Relaxed point defects in Ta3Ge (I-4)

Each is one defect in a periodic cell, named by the atoms that it adds and removes. Nearby atoms may have rearranged, and its site needn't be the most stable one. Unless it was free, the lattice is the bulk crystal's, which may come from another functional.

One interstitial S atom (Ge16STa48), relaxed in r2SCAN with the lattice free:
65
Lattice="0.0269 -0.0095 10.2956 0.0113 -10.3745 0.0094 10.4959 -0.0112 0.0272" pbc="T T T"
Ta 1.982 -7.417 0.079
Ta 9.479 -6.045 0.127
Ta 1.076 -4.344 0.11
Ge 2.204 -10.091 1.239
Ta 3.782 -5.338 1.246
Ge 8.308 -0.28 1.234
Ta 10.333 -8.901 1.346
Ta 6.801 -4.97 1.3
Ge 5.588 -7.326 1.371
Ge 4.989 -2.998 1.366
Ta 0.143 -1.49 1.374
Ta 8.283 -7.107 2.534
Ta 0.905 -6.2 2.474
Ta 9.627 -4.172 2.493
Ta 2.29 -3.194 2.534
Ta 3.3 -8.127 2.611
Ta 7.265 -2.25 2.628
Ta 6.326 -9.484 2.683
Ta 4.252 -0.838 2.686
Ta 1.505 -10.216 3.801
Ge 3.071 -5.45 3.789
Ge 10.213 -8.225 3.936
Ta 5.429 -6.644 3.912
Ge 7.477 -4.873 3.86
Ta 5.096 -3.686 3.894
Ge 0.293 -2.199 3.944
Ta 8.993 -0.208 3.865
Ta 4.407 -9.311 5.031
Ta 7.521 -8.339 5.062
Ta 1.996 -7.43 5.137
Ta 2.993 -1.925 5.07
Ta 6.121 -1.017 5.074
Ta 1.063 -4.345 5.249
Ta 9.509 -6.075 5.251
Ta 8.509 -2.907 5.286
Ge 2.265 -9.994 6.326
Ta 3.762 -5.437 6.393
Ta 6.745 -4.99 6.428
Ge 8.233 -0.109 6.38
Ta 10.368 -8.91 6.496
Ge 5.599 -7.353 6.506
Ge 4.83 -3.071 6.476
Ta 0.353 -1.415 6.451
Ta 1.01 -6.349 7.627
Ta 8.264 -7.172 7.676
Ta 9.739 -4.439 7.698
Ta 2.292 -3.327 7.662
S 9.054 -2.257 7.719
Ta 3.338 -8.133 7.778
Ta 6.81 -2.055 7.768
Ta 4.132 -0.873 7.821
Ta 6.231 -9.489 7.883
Ta 1.571 -10.137 8.959
Ge 3.1 -5.532 8.959
Ge 7.431 -4.933 8.994
Ta 9.065 -0.178 8.97
Ge 10.222 -8.205 9.107
Ta 5.463 -6.714 9.056
Ta 5.022 -3.736 9.076
Ge 0.599 -2.136 9.187
Ta 4.394 -9.331 10.244
Ta 7.565 -8.4 10.27
Ta 8.6 -2.917 10.261
Ta 3.071 -1.932 10.301
Ta 6.146 -0.982 10.256
